Relaxed structures: amorphous SiO2/HfO2 with an oxide layer of 75% Yb and 25% Dy

Each slab has the added oxide between SiO2 below and HfO2 above. Learned potentials melted, quenched and relaxed it. DFT then relaxed only its middle, for up to 12 steps.

A slab (Dy2Hf24O108Si24Yb6), relaxed in r2SCAN:
164
Lattice="10.5 0 0 0 10.5 0 0 0 29" pbc="T T F"
O 8.34 2.939 5.177
O 9.342 5.638 5.416
O 2.795 9.296 5.607
O 0.24 7.899 5.74
O 4.373 0.968 5.765
O 0.444 3.66 5.775
Si 9.357 4.074 5.863
O 2.63 5.498 5.881
O 7.881 7.636 6.137
O 5.598 9.187 6.187
O 5.832 3.13 6.305
Si 9.432 7.019 6.284
Si 4.148 9.952 6.312
O 2.979 3.093 6.381
Si 1.805 4.212 6.506
O 5.072 6.774 6.474
Si 1.552 8.604 6.479
Si 4.413 2.364 6.613
Si 7.42 2.819 6.585
Si 6.339 7.835 6.751
Si 3.541 6.37 6.929
O 8.438 3.956 7.261
O 2.469 7.542 7.344
O 0.802 9.751 7.343
O 7.462 1.465 7.518
O 9.897 6.681 7.824
O 3.784 10.035 7.905
O 1.189 4.68 7.963
O 4.423 2.023 8.201
O 3.766 5.393 8.204
O 6.7 7.83 8.329
Si 0.62 0.262 8.582
O 9.77 1.144 8.569
O 1.883 1.278 8.583
Si 3.447 0.871 8.766
Si 0.252 5.694 8.824
Si 8.202 1.289 8.973
Si 3.656 6.155 9.709
O 9.883 4.752 9.819
O 0.781 6.88 9.794
Si 6.544 7.202 9.815
O 0.883 9.638 9.799
O 7.794 10.433 9.779
O 3.09 7.711 9.948
O 7.805 2.491 9.982
O 5.233 6.337 10.115
O 7.796 6.264 10.194
O 3.821 0.44 10.267
Si 1.549 8.197 10.367
O 2.869 5.136 10.619
Si 8.924 5.385 10.942
O 6.521 8.471 10.86
Si 7.668 9.621 11.159
Si 8.223 2.571 11.568
O 9.097 8.91 11.594
Si 3.401 0.718 11.81
O 9.392 1.561 11.863
O 8.306 4.191 11.872
O 1.857 1.008 11.961
O 9.711 6.326 11.997
O 1.4 8.442 11.959
O 4.274 2.116 12.118
Yb 3.265 4.551 12.538
O 6.954 2.194 12.595
O 7.132 10.212 12.552
Si 9.093 7.644 12.71
Yb 0.202 10.498 12.667
O 3.955 10.057 12.83
O 5.372 4.259 12.962
Si 5.443 2.659 13.078
O 7.576 7.328 13.128
Yb 5.686 8.654 13.25
O 2.429 3.238 13.796
O 2.795 6.06 13.93
O 9.995 8.129 13.946
Yb 6.961 5.375 14.099
Yb 1.688 7.937 14.088
O 5.382 6.787 14.205
Hf 7.338 0.858 14.405
O 9.278 0.494 14.45
O 1.492 10.099 14.486
O 5.384 2.049 14.582
O 5.847 10.014 14.781
Yb 3.565 0.038 15.034
O 7.793 3.114 15.091
O 8.718 5.685 15.175
Si 1.996 3.261 15.313
O 0.379 3.398 15.437
Hf 4.033 6.177 15.493
O 3.471 8.206 15.455
O 5.559 4.81 15.827
O 2.387 1.789 15.944
Dy 0.231 0.881 16.046
Dy 9.351 7.599 16.112
O 1.072 7.445 16.172
O 2.781 4.407 16.251
Hf 9.203 4.142 16.404
O 7.213 0.964 16.527
Hf 6.29 3.069 16.502
O 7.542 8.714 16.49
O 2.889 10.066 17.152
O 10.11 9.696 17.264
Si 7.066 10.004 17.283
Hf 2.355 8.152 17.428
O 4.624 2.504 17.601
O 9.998 2.485 17.63
O 7.604 3.878 17.622
O 9.499 5.885 17.602
O 3.744 6.54 17.709
O 5.511 9.996 17.918
Hf 3.752 0.91 18.307
Hf 2.962 3.912 18.277
O 2.225 2.055 18.837
O 7.785 9.967 18.806
O 1.285 4.421 18.933
O 6.766 6.285 18.869
O 1.369 8.648 19.029
Hf 10.085 9.517 19.207
Hf 8.643 5.953 19.348
Hf 4.952 6.283 19.344
Hf 0.191 2.765 19.409
O 4.182 4.513 19.771
O 9.263 7.79 19.917
Hf 6.069 9.708 19.901
O 4.71 0.664 20.024
O 10.038 0.864 19.968
O 9.37 4.233 20.01
O 4.795 8.134 19.975
O 2.701 2.626 21.622
O 7.953 2.626 21.612
O 2.703 6.125 21.623
O 7.954 6.125 21.612
O 2.701 9.628 21.623
O 7.952 9.627 21.613
O 5.227 2.621 21.817
O 10.48 2.623 21.812
O 5.228 6.121 21.816
O 10.481 6.123 21.81
O 5.227 9.621 21.817
O 10.479 9.621 21.814
Hf 4.114 0.872 22.109
Hf 9.366 0.872 22.097
Hf 4.114 4.371 22.109
Hf 9.366 4.372 22.097
Hf 4.115 7.871 22.108
Hf 9.367 7.871 22.097
Hf 1.449 2.621 23.205
Hf 6.703 2.621 23.199
Hf 1.449 6.121 23.204
Hf 6.703 6.12 23.198
Hf 1.449 9.621 23.205
Hf 6.703 9.62 23.199
O 0.303 0.872 23.625
O 2.744 0.875 23.581
O 5.556 0.871 23.63
O 7.996 0.874 23.569
O 0.302 4.373 23.626
O 2.743 4.372 23.58
O 5.556 4.371 23.63
O 7.996 4.373 23.567
O 0.302 7.87 23.627
O 2.744 7.874 23.579
O 5.556 7.87 23.63
O 7.995 7.873 23.567

A slab (Dy2Hf24O108Si24Yb6), relaxed in r2SCAN:
164
Lattice="10.5 0 0 0 10.5 0 0 0 29" pbc="T T F"
O 6.88 1.986 5.198
O 9.453 3.037 5.188
O 0.9 5.006 5.292
O 8.8 5.603 5.413
O 7.811 8.13 5.434
O 8.746 0.333 5.571
O 3.539 5.602 5.59
O 6.226 5.941 5.692
Si 8.409 1.913 5.774
Si 9.922 4.499 5.808
O 1.839 7.519 5.802
O 4.389 0.881 5.851
O 4.967 3.49 5.897
Si 7.684 6.596 6.035
Si 5.539 1.998 6.121
Si 2.026 5.938 6.055
O 10.185 8.838 6.121
O 2.057 10.131 6.103
Si 4.941 5.082 6.208
Si 8.664 9.329 6.182
Si 1.22 8.806 6.545
Si 3.386 0.126 6.892
O 8.416 2.32 7.345
O 10.035 4.465 7.437
O 7.998 6.759 7.649
O 3.985 9.291 7.578
O 5.978 1.661 7.667
O 1.813 5.718 7.656
O 8.048 9.364 7.702
O 4.933 5.23 7.812
O 3.024 1.074 8.136
O 1.68 3.224 8.234
O 1.264 8.725 8.167
Si 0.859 4.606 8.351
O 5.887 7.891 8.361
Si 7.259 2.281 8.461
Si 7.469 8.053 8.501
Si 4.512 8.521 8.879
Si 2.819 2.342 9.065
O 6.741 3.693 9.089
Si 5.257 4.368 9.13
O 4.131 3.242 9.221
O 3.614 7.339 9.469
O 7.878 1.301 9.593
O 10.049 10.018 9.62
Si 0.831 9.02 9.689
O 0.249 5.047 9.79
O 4.473 9.766 9.972
O 7.907 8.006 10.052
Si 9.07 0.571 10.423
O 5.071 5.343 10.417
O 2.736 1.572 10.5
O 0.503 7.622 10.517
O 1.971 9.637 10.648
Si 3.817 6.329 10.712
Si 3.325 0.05 10.877
O 2.412 5.584 10.857
Si 0.85 6.051 10.909
O 9.979 1.6 11.224
O 8.32 10.121 11.533
Si 7.724 8.617 11.555
O 6.167 8.575 11.949
O 4.031 7.107 12.098
O 3.877 0.135 12.364
O 0.353 5.927 12.43
O 8.529 7.834 12.723
Si 5.254 7.71 12.964
Yb 0.028 1.381 13.152
Dy 0.052 8.495 13.367
O 1.458 10.205 13.621
O 1.296 3.034 13.742
O 6.068 6.583 13.772
O 9.197 3.027 14.132
O 4.591 8.561 14.175
Dy 0.06 4.946 14.308
O 9.537 10.292 14.35
Yb 3.352 10.364 14.325
Yb 7.916 6.974 14.687
O 10.094 7.034 14.832
O 6.464 3.024 14.918
O 3.535 2.339 15.004
Si 2.007 2.929 15.182
Si 8.03 3.279 15.234
O 8.228 4.886 15.658
O 1.821 4.478 15.784
Hf 4.881 3.502 15.997
O 5.035 5.407 15.988
Hf 4.834 7.428 16.02
O 6.765 8.136 15.982
O 1.294 1.773 16.098
O 3.185 8.763 16.124
Yb 9.871 0.616 16.175
O 8.388 2.224 16.458
O 3.414 3.369 17.632
O 3.37 6.775 17.631
O 5.964 3.242 17.699
Yb 7.143 5.292 17.81
O 0.758 10.332 17.772
O 8.634 10.474 17.763
O 3.286 0.107 17.906
O 0.921 6.991 17.876
O 5.8 7.095 17.917
Hf 2.263 8.705 17.89
O 6.085 0.143 17.998
Hf 1.999 5.191 18.002
O 0.854 3.45 18.055
Hf 2.107 1.692 18.2
O 8.561 6.758 18.177
Yb 7.298 8.707 18.159
Hf 7.414 1.709 18.285
O 8.344 3.812 18.669
Hf 4.673 3.458 19.423
Hf 4.568 6.892 19.446
Hf 10.073 7.127 19.402
O 3.53 8.663 19.424
Hf 9.97 10.356 19.429
Hf 4.688 10.479 19.414
Hf 10.011 3.34 19.503
O 3.345 5.121 19.542
O 8.861 1.586 19.66
O 3.53 1.806 19.686
O 8.843 8.758 19.697
O 0.852 1.613 19.843
O 0.52 5.249 19.809
O 5.955 5.19 19.791
O 6.072 1.837 19.91
O 0.864 8.74 19.855
O 5.974 8.747 19.926
O 4.87 3.474 21.542
O 10.12 3.469 21.533
O 4.87 6.974 21.541
O 10.118 6.973 21.534
O 4.872 10.477 21.541
O 10.121 10.474 21.538
O 2.151 3.476 21.729
O 7.399 3.477 21.735
O 2.15 6.974 21.733
O 7.4 6.978 21.741
O 2.151 10.473 21.732
O 7.401 10.479 21.736
Hf 1.036 1.724 22.014
Hf 6.285 1.727 22.024
Hf 1.038 5.223 22.015
Hf 6.288 5.226 22.026
Hf 1.038 8.724 22.017
Hf 6.288 8.728 22.023
Hf 3.621 3.474 23.124
Hf 8.876 3.474 23.122
Hf 3.624 6.973 23.125
Hf 8.878 6.974 23.125
Hf 3.623 10.474 23.124
Hf 8.875 10.476 23.124
O 2.478 1.726 23.54
O 4.921 1.724 23.501
O 7.73 1.728 23.549
O 10.173 1.725 23.494
O 2.479 5.224 23.546
O 4.922 5.225 23.5
O 10.174 5.222 23.49
O 2.479 8.725 23.547
O 4.922 8.724 23.497
O 10.174 8.719 23.493
O 7.732 5.225 23.551
O 7.732 8.73 23.551

A slab (Dy2Hf24O108Si24Yb6), relaxed in r2SCAN:
164
Lattice="10.5 0 0 0 10.5 0 0 0 30" pbc="T T F"
O 8.882 0.385 5.402
O 0.942 1.291 5.495
O 3.593 0.827 5.629
O 0.524 9.231 5.625
O 6.196 0.616 5.714
O 0.556 6.672 5.856
Si 10.387 0.167 5.982
O 2.601 3.229 6.137
Si 7.65 1.052 6.248
Si 2.325 1.642 6.238
O 7.774 2.646 6.195
O 9.667 4.363 6.353
O 2.803 8.039 6.361
O 5.389 7.23 6.544
Si 1.197 8.036 6.477
Si 4.857 0.524 6.613
O 7.023 5.058 6.618
O 4.294 5.002 6.949
Si 0.125 5.529 6.923
Si 8.195 3.984 6.974
Si 5.708 5.776 7.206
Si 4.173 8.086 7.222
O 4.696 9.592 7.314
Si 2.924 4.26 7.352
O 10.269 0.291 7.592
O 1.544 5.079 7.583
O 7.701 0.554 7.8
O 2.305 1.253 7.841
O 4.858 1.587 7.871
O 9.619 6.216 8.017
O 0.794 8.129 8.075
O 8.791 8.791 8.497
Si 8.999 10.402 8.502
O 8.339 3.732 8.571
Si 3.509 1.893 8.748
O 3.883 7.493 8.715
O 3.242 3.494 8.758
O 5.988 5.991 8.793
Si 9.894 7.629 8.753
Si 4.946 6.823 9.76
O 9.322 0.272 10.026
Si 8.473 3.362 10.133
O 3.266 1.538 10.328
O 10.299 7.399 10.294
O 10.023 3.161 10.442
O 4.102 5.753 10.609
O 7.638 2.05 10.689
O 5.712 7.891 10.709
O 7.781 4.587 10.962
Si 8.308 0.674 11.254
O 4.649 10.121 11.28
Dy 0.778 2.029 11.621
O 8.084 7.249 11.592
O 7.232 10.023 11.579
O 1.774 4.985 11.701
Si 3.607 0.73 11.752
Si 9.69 7.389 11.767
Si 5.839 9.134 11.778
Si 3.119 5.948 11.886
Si 7.91 5.708 12.059
O 2.713 7.473 12.083
O 2.116 0.165 12.172
O 9.459 0.884 12.415
O 9.69 5.729 12.422
O 10.245 8.427 12.776
O 4.072 1.646 12.981
Si 0.698 4.917 12.95
O 4.013 5.333 13.112
O 6.729 5.737 13.102
O 0.456 3.362 13.258
Yb 1.714 8.824 13.268
O 5.617 8.767 13.324
O 7.825 2.264 14.037
Si 5.369 5.417 13.964
O 1.266 5.893 14.051
O 5.709 3.86 14.371
Hf 9.187 0.827 14.509
Yb 4.543 1.967 14.988
Si 7.2 3.382 15
O 0.617 10.055 15.043
O 2.829 8.292 15.126
O 5.181 6.393 15.21
Yb 4.997 8.481 15.289
O 8.073 4.675 15.388
O 8.199 9.946 15.39
O 4.137 0.024 15.878
O 9.878 1.958 15.892
Dy 1.772 6.443 16.037
O 10.263 7.145 16.04
O 2.973 2.939 16.054
O 6.457 2.518 16.189
Hf 2.198 9.997 16.326
O 0.392 4.662 16.535
Hf 1.016 2.747 16.622
Yb 9.485 8.937 16.686
Hf 9.145 5.599 16.843
O 1.43 0.909 17.402
O 8.327 7.367 17.732
O 1.755 8.747 17.778
O 5.172 8.123 17.871
O 8.264 4.12 18.006
O 2.804 5.857 17.978
Hf 6.747 2.717 18.19
Yb 3.696 3.336 18.186
O 7.517 0.794 18.251
O 5.41 4.599 18.263
O 5.024 1.685 18.443
O 1.589 3.199 18.495
Hf 4.569 6.406 18.785
O 9.787 9.359 18.824
Yb 5.709 10.062 18.796
O 10.088 5.828 18.898
O 9.743 2.32 19.467
Hf 8.894 0.481 19.719
Hf 9.009 7.526 19.656
Hf 1.513 9.342 19.733
Hf 9.054 4.223 19.876
Hf 1.583 5.801 19.86
O 3.177 7.603 19.898
O 2.81 0.707 19.966
O 3.248 4.482 20.004
O 7.302 2.775 20.133
O 7.387 9.435 20.063
Hf 1.182 2.215 20.178
O 7.743 5.973 20.204
O 0.556 7.628 20.3
O 0.365 0.361 20.464
O 0.524 4.24 20.647
O 5.054 6.109 20.983
O 4.968 9.584 20.998
O 4.884 2.505 21.319
Hf 3.889 0.782 21.739
O 8.353 0.753 21.689
O 8.436 7.845 21.707
O 2.448 2.52 21.818
O 8.369 4.203 21.796
Hf 4.017 4.27 21.836
O 2.53 6.052 21.836
Hf 3.938 7.797 21.806
O 2.502 9.401 21.792
Hf 6.878 2.515 22.081
Hf 6.877 6.018 22.081
Hf 6.878 9.516 22.084
O 5.988 0.766 22.706
O 10.463 2.506 22.737
O 5.989 4.266 22.699
O 10.462 6.011 22.74
O 5.987 7.766 22.707
O 10.462 9.51 22.749
Hf 9.401 4.264 23.441
Hf 9.4 7.764 23.449
Hf 9.399 0.764 23.453
O 3.04 0.762 23.627
O 3.042 4.266 23.625
O 3.044 7.764 23.637
Hf 1.713 2.511 23.674
Hf 1.714 6.012 23.676
Hf 1.715 9.51 23.679
O 8.185 2.513 23.8
O 8.184 6.008 23.796
O 8.183 9.51 23.806
O 0.674 0.764 24.523
O 0.675 4.259 24.513
O 0.673 7.758 24.521

A slab (Dy2Hf24O108Si24Yb6), relaxed in r2SCAN:
164
Lattice="10.5 0 0 0 10.5 0 0 0 29" pbc="T T F"
O 8.595 2.858 5.216
O 0.786 3.398 5.392
O 10.207 0.818 5.481
O 5.875 2.416 5.538
O 2.65 5.409 5.555
O 3.262 2.797 5.691
Si 10.053 2.413 5.819
O 3.583 8.041 5.764
O 1.741 9.798 5.757
O 4.184 0.282 5.977
Si 7.246 3.088 6.118
Si 2.167 3.931 6.096
Si 4.482 1.883 6.222
O 9.866 8.601 6.175
O 5.073 6.066 6.329
Si 0.245 10.005 6.291
O 7.181 4.684 6.4
Si 3.532 6.531 6.369
O 7.477 7.368 6.366
Si 3.209 9.513 6.352
Si 6.567 6.095 6.903
Si 8.673 8.107 7.199
O 10.048 2.59 7.429
O 7.49 2.323 7.527
O 2.063 4.099 7.73
O 4.572 2.184 7.811
O 2.935 6.519 7.889
O 0.291 10.341 7.881
O 3.147 9.309 7.954
O 8.343 9.506 7.993
Si 8.811 2.454 8.449
O 6.499 6.269 8.524
O 8.938 7.068 8.468
Si 2.335 5.307 8.801
Si 9.527 10.202 8.891
O 5.268 0.039 9.176
Si 4.908 1.673 9.289
Si 3.772 9.893 9.344
O 9.044 1.152 9.388
O 8.653 3.7 9.479
O 3.529 4.787 9.711
O 0.973 5.213 9.676
O 3.298 1.03 9.926
Yb 5.526 5.111 10.02
O 5.664 2.745 10.131
Si 9.151 7.625 10.055
O 9.903 9.176 10.062
O 3.429 8.833 10.494
O 7.672 7.909 10.728
O 1.733 2.92 11.11
Si 8.626 3.789 11.07
Si 1.184 4.482 11.116
O 10.169 7.019 11.105
O 4.851 6.609 11.256
Si 2.527 1.536 11.421
O 7.5 4.881 11.555
O 10.098 4.142 11.697
Si 4.208 7.957 11.749
O 1.556 0.347 11.839
O 8.295 2.403 11.847
O 7.776 10.261 11.826
Dy 1.033 8.655 11.968
Si 7.115 8.78 11.973
O 1.881 5.451 12.124
O 5.508 8.926 12.092
O 3.789 1.819 12.415
Si 7.767 1.102 12.707
O 5.642 3.715 12.821
O 2.991 7.932 12.831
Si 6.863 4.717 13.099
O 6.293 1.298 13.336
Si 5.003 2.315 13.388
O 7.654 8.172 13.422
Yb 10.073 2.969 13.687
O 6.181 6.037 13.691
O 8.925 1.082 13.846
O 0.239 7.94 13.859
Yb 1.421 6.064 14.009
O 8.123 4.263 14.052
O 1.3 3.893 14.359
Si 6.752 7.317 14.505
O 4.545 2.587 14.891
O 5.561 8.16 15.138
O 3.019 6.034 15.377
Hf 9.511 8.116 15.492
O 3.072 9.676 15.544
O 7.834 6.692 15.561
Yb 2.963 3.71 15.746
O 10.316 6.04 15.662
O 0.057 9.874 15.716
O 9.548 2.962 15.751
Hf 3.702 7.852 15.893
Yb 8.963 0.817 16.002
O 7.95 9.444 15.958
Hf 8.761 4.772 16.075
O 1.882 1.866 16.587
Hf 1.695 10.344 16.734
Dy 6.21 9.696 17.314
O 4.47 4.06 17.443
O 2.277 7.957 17.423
O 9.784 7.829 17.5
O 4.837 1.009 17.602
O 7.446 4.093 17.602
O 1.938 4.411 17.575
O 4.826 7.995 17.581
O 7.526 1.323 17.703
O 10.258 0.969 17.779
Hf 5.88 2.735 17.81
O 9.931 4.547 17.793
Yb 0.868 6.317 17.802
Hf 0.755 2.809 18.057
O 2.249 10.281 18.65
O 7.611 9.54 18.966
O 7.601 6.393 19.109
Hf 8.9 0.701 19.232
Hf 3.424 4.541 19.16
Hf 3.639 7.798 19.177
Hf 8.809 7.956 19.247
Hf 3.653 0.91 19.265
O 2.346 2.635 19.33
Hf 8.617 4.766 19.293
O 2.323 6.211 19.354
O 5.101 2.727 19.647
O 9.786 2.684 19.653
O 4.737 6.141 19.7
O 10.076 6.206 19.723
O 4.665 9.661 19.726
O 10.027 9.646 19.78
O 3.62 0.93 21.346
O 8.871 0.936 21.34
O 3.617 4.434 21.343
O 8.866 4.435 21.341
O 3.619 7.934 21.346
O 8.868 7.927 21.343
O 0.896 0.929 21.542
O 6.148 0.93 21.532
O 0.894 4.43 21.546
O 6.144 4.43 21.534
O 0.896 7.924 21.544
O 6.146 7.931 21.534
Hf 5.03 2.679 21.824
Hf 10.282 2.679 21.827
Hf 5.03 6.18 21.823
Hf 10.28 6.177 21.833
Hf 5.03 9.68 21.828
Hf 10.283 9.677 21.827
Hf 2.367 0.927 22.931
Hf 7.617 0.93 22.923
Hf 2.368 4.428 22.932
Hf 7.614 4.429 22.925
Hf 2.368 7.926 22.933
Hf 7.615 7.929 22.925
O 3.661 2.679 23.297
O 8.909 2.682 23.296
O 3.664 6.18 23.3
O 6.468 6.18 23.349
O 8.909 6.179 23.305
O 3.661 9.682 23.303
O 8.909 9.683 23.294
O 1.219 2.678 23.358
O 6.467 2.68 23.351
O 1.221 6.177 23.364
O 1.219 9.676 23.356
O 6.469 9.68 23.351

A slab (Dy2Hf24O108Si24Yb6), relaxed in r2SCAN:
164
Lattice="10.5 0 0 0 10.5 0 0 0 29" pbc="T T F"
O 2.804 2.815 5.224
O 8.186 3.61 5.205
O 4.209 0.537 5.435
O 5.684 2.677 5.371
O 0.268 4.088 5.545
O 9.304 6.249 5.462
O 7.726 0.898 5.589
O 0.856 7.983 5.647
Si 4.201 2.12 5.797
Si 7.235 2.443 5.88
Si 9.264 4.665 5.878
O 8.827 8.846 5.888
O 6.186 9.282 5.868
O 3.549 8.567 5.955
Si 1.425 3.113 6.116
Si 9.853 7.605 6.198
Si 4.667 9.713 6.256
Si 7.643 9.903 6.281
O 0.707 1.694 6.51
Si 2.077 8.446 6.63
O 1.689 9.894 7.235
O 4.124 2.274 7.403
O 8.797 4.752 7.433
O 7.365 2.613 7.502
O 1.978 3.761 7.501
Si 0.971 0.713 7.792
O 10.065 7.369 7.824
O 4.688 10.034 7.844
O 2.145 7.383 7.863
O 7.71 10.076 7.891
Si 2.926 2.761 8.37
Si 7.881 3.848 8.42
O 10.11 0.345 8.555
O 1.993 1.491 8.8
Si 0.854 7.152 8.828
O 6.651 4.689 9.109
Si 8.671 10.428 9.145
Si 4.671 9.74 9.45
O 3.6 3.549 9.559
O 0.946 5.707 9.581
O 8.741 3.311 9.658
O 5.746 8.566 9.791
O 0.917 8.31 9.973
O 8.869 9.096 10.035
O 8.088 1.047 10.131
O 5.091 0.617 10.219
O 3.293 9.236 10.182
Si 6.525 5.069 10.682
Si 8.149 2.491 10.991
O 7.018 6.587 11.014
Si 2.171 8.41 11.015
Si 3.825 3.794 11.115
Si 1.432 5.574 11.137
O 5.02 4.872 11.228
Si 6.189 8.004 11.247
O 2.438 6.831 11.377
O 7.602 4.24 11.581
Si 5.318 1.282 11.677
O 2.399 4.326 11.68
Si 8.873 9.021 11.657
O 6.778 1.996 11.899
O 4.188 2.444 11.884
O 7.244 9.023 11.975
O 9.366 2.423 12.084
O 0.186 5.223 12.069
O 9.495 7.685 12.223
O 5.028 7.744 12.293
O 9.632 10.316 12.279
O 1.8 9.046 12.463
Yb 8.743 5.836 12.699
O 5.237 0.341 12.954
Si 9.897 1.209 13.028
O 0.846 1.687 13.559
Dy 0.95 3.895 13.796
Si 1.656 8.494 14.004
Yb 5.276 8.978 13.975
O 0.958 7.055 14.332
Yb 6.856 1.017 14.401
O 9.614 4.875 14.437
O 9.086 1.172 14.46
O 3.202 8.246 14.559
O 7.256 9.512 14.728
O 8.056 6.909 14.754
O 2.846 4.325 14.964
O 0.986 9.596 14.996
Yb 4.016 6.188 15.543
Hf 9.826 6.675 15.478
O 5.074 0.23 15.615
Hf 0.258 0.93 15.794
O 5.409 7.857 15.839
O 6.782 2.265 16.064
O 0.638 3.004 16.06
O 2.274 1.026 16.16
O 5.629 5.183 16.312
Hf 7.302 8.325 16.33
Hf 2.694 2.951 16.415
Dy 3.19 9.562 16.423
Yb 7.515 4.17 16.52
O 9.333 7.972 16.938
O 9.435 5.447 17.018
O 9.867 0.327 17.38
Hf 5.735 1.054 17.424
O 3.525 6.669 17.525
O 7.184 9.91 17.545
O 4.299 2.633 17.597
O 9.034 3.07 17.766
O 2.087 4.01 18.015
O 4.317 10.299 18.046
Hf 0.08 4.259 18.098
O 7.27 7.006 18.126
Yb 5.485 5.872 18.376
O 2.001 8.924 18.355
O 6.74 4.21 18.528
O 0.72 6.318 18.693
Hf 9.178 6.938 18.786
Hf 8.668 10.47 18.917
O 7.041 1.381 18.985
O 1.949 1.584 19.131
Hf 2.557 7.127 19.192
Hf 3.3 3.047 19.43
Hf 8.011 3.041 19.487
Hf 2.954 10.376 19.472
O 9.382 4.845 19.719
O 9.335 8.665 19.719
O 4.017 5.038 19.799
O 9.417 1.542 19.925
O 3.919 8.426 19.945
O 4.336 1.455 19.977
O 2.877 3.239 21.506
O 8.128 3.247 21.509
O 2.882 6.745 21.505
O 8.13 6.744 21.511
O 8.131 10.244 21.51
O 2.88 10.251 21.509
O 0.155 3.245 21.705
O 5.406 3.242 21.703
O 0.158 6.743 21.699
O 5.408 6.745 21.706
O 0.157 10.244 21.707
O 5.41 10.245 21.7
Hf 4.291 1.493 21.993
Hf 9.543 1.494 21.993
Hf 4.295 4.993 21.989
Hf 9.542 4.994 21.994
Hf 4.296 8.495 21.991
Hf 9.544 8.493 21.994
Hf 1.629 3.243 23.093
Hf 6.876 3.243 23.093
Hf 1.63 6.742 23.088
Hf 6.88 6.743 23.096
Hf 1.63 10.244 23.095
Hf 6.879 10.244 23.093
O 0.481 1.494 23.521
O 2.922 1.495 23.469
O 5.73 1.493 23.519
O 8.171 1.496 23.464
O 0.483 4.996 23.518
O 2.924 4.993 23.459
O 5.731 4.993 23.518
O 8.173 4.995 23.468
O 0.483 8.491 23.519
O 2.924 8.495 23.461
O 5.732 8.497 23.521
O 8.174 8.494 23.466

A slab (Dy2Hf24O108Si24Yb6), relaxed in r2SCAN:
164
Lattice="10.5 0 0 0 10.5 0 0 0 29" pbc="T T F"
O 7.322 1.73 5.271
O 6.641 9.567 5.351
O 9.236 10.458 5.38
O 7.495 7.1 5.537
O 0.609 8.67 5.496
O 7.77 4.581 5.589
O 1.306 0.767 5.739
Si 7.697 0.242 5.823
O 10.034 6.24 5.802
O 4.83 7.526 5.939
O 2.22 6.694 5.996
Si 0.179 10.134 6.034
Si 6.352 8.117 6.083
O 3.028 2.708 6.21
Si 7.357 3.101 6.177
Si 8.454 5.959 6.179
O 4.219 4.967 6.299
Si 0.727 7.261 6.297
Si 3.73 6.478 6.563
O 5.844 3.1 6.795
Si 1.938 1.7 6.912
Si 4.263 3.494 6.966
O 8.655 2.882 7.106
O 7.672 0.173 7.457
O 0.671 2.4 7.712
O 6.643 8.289 7.666
O 0.143 10.117 7.664
O 8.443 6.073 7.812
O 0.541 7.594 7.897
O 2.887 0.908 7.998
O 3.634 6.554 8.161
Si 9.725 2.888 8.294
Si 7.491 9.409 8.466
O 3.903 3.24 8.558
Si 0.024 8.908 8.745
O 10.012 4.357 8.928
O 8.911 8.818 8.98
Si 8.6 5.168 9.139
Si 3.417 1.784 9.25
O 7.331 4.184 9.278
O 9.121 1.992 9.486
Si 4.112 7.273 9.526
O 4.146 8.92 9.566
O 4.842 1.101 9.678
O 6.668 9.806 9.78
O 5.584 6.812 10.062
O 0.747 8.998 10.192
Si 5.145 10.054 10.256
Yb 5.924 3.339 10.421
O 8.765 5.996 10.491
O 2.564 2.042 10.551
O 3.068 6.558 10.557
Si 8.766 2.013 11.072
O 7.152 1.977 11.425
O 9.361 0.542 11.453
Si 5.879 6.482 11.648
O 5.936 4.887 11.803
Si 0.707 8.565 11.773
O 5.062 10.129 11.832
O 9.5 3.1 11.998
Si 8.709 6.601 11.959
Si 3.095 6.884 12.145
O 7.234 7.303 12.099
O 10.026 7.5 12.056
O 2.186 8.184 12.272
O 4.653 7.104 12.546
Dy 2.08 2.078 12.648
O 0.42 9.683 12.886
Si 9.742 0.262 12.991
O 2.4 5.763 13.05
O 8.732 5.589 13.245
Dy 6.42 0.245 13.34
O 3.714 3.472 13.426
O 0.136 1.446 13.7
O 8.443 10.471 13.827
O 2.669 0.598 14.001
Yb 9.656 3.354 14.136
Si 2.679 4.565 14.097
O 1.28 3.749 14.177
O 7.377 3.782 14.483
Si 7.816 5.343 14.598
O 5.427 1.572 14.735
O 6.444 6.179 14.79
O 5.284 9.34 14.914
Yb 5.288 3.607 15.03
Hf 3.952 0.314 15.423
O 3.476 5.051 15.425
Yb 0.982 0.912 15.71
O 8.921 5.457 15.758
Hf 6.286 7.863 15.826
O 7.928 8.846 15.849
O 9.63 2.138 15.951
O 2.885 2.022 16.179
O 2.421 9.889 16.416
O 10.24 0.013 17.439
O 4.999 3.72 17.38
O 4.923 7.488 17.361
Yb 3.678 5.603 17.524
O 7.342 7.055 17.492
O 4.656 0.45 17.633
O 7.617 0.474 17.607
O 7.59 3.847 17.553
Hf 8.649 9.117 17.643
Hf 8.73 2.191 17.724
O 10.111 3.912 17.744
O 9.892 7.399 17.704
Hf 8.825 5.568 17.809
Hf 3.569 2.329 18.005
Yb 3.406 8.939 18.023
O 2.273 7.024 18.119
O 2.54 4.106 18.452
O 1.846 1.751 18.858
Hf 6.162 0.373 19.097
Hf 6.257 3.874 19.142
O 7.228 9.054 19.115
Hf 0.61 0.224 19.239
Hf 0.8 3.656 19.221
Hf 6.162 7.275 19.172
Hf 0.702 7.476 19.191
O 7.222 2.128 19.381
O 7.449 5.561 19.443
O 1.867 9.228 19.378
O 4.841 5.612 19.494
O 9.927 2.025 19.573
O 10.329 5.586 19.609
O 4.742 2.142 19.664
O 4.817 9.033 19.667
O 9.854 9.098 19.672
O 0.687 0.327 21.299
O 5.936 0.327 21.288
O 0.686 3.825 21.295
O 5.934 3.83 21.289
O 0.688 7.331 21.294
O 5.936 7.327 21.287
O 3.408 0.331 21.481
O 8.661 0.328 21.489
O 3.405 3.828 21.48
O 8.66 3.829 21.488
O 3.409 7.329 21.488
O 8.658 7.331 21.483
Hf 4.525 2.08 21.768
Hf 9.777 2.079 21.78
Hf 4.522 5.578 21.77
Hf 9.773 5.582 21.774
Hf 4.525 9.08 21.768
Hf 9.777 9.079 21.779
Hf 1.943 0.328 22.88
Hf 7.189 0.327 22.875
Hf 1.939 3.827 22.878
Hf 7.186 3.828 22.875
Hf 1.939 7.328 22.879
Hf 7.186 7.328 22.873
O 5.893 2.081 23.242
O 0.641 5.583 23.247
O 5.888 5.579 23.245
O 5.893 9.079 23.242
O 0.644 2.08 23.256
O 3.088 2.079 23.297
O 8.334 2.078 23.301
O 3.083 5.574 23.299
O 8.331 5.581 23.298
O 0.647 9.078 23.254
O 3.089 9.082 23.298
O 8.335 9.076 23.301
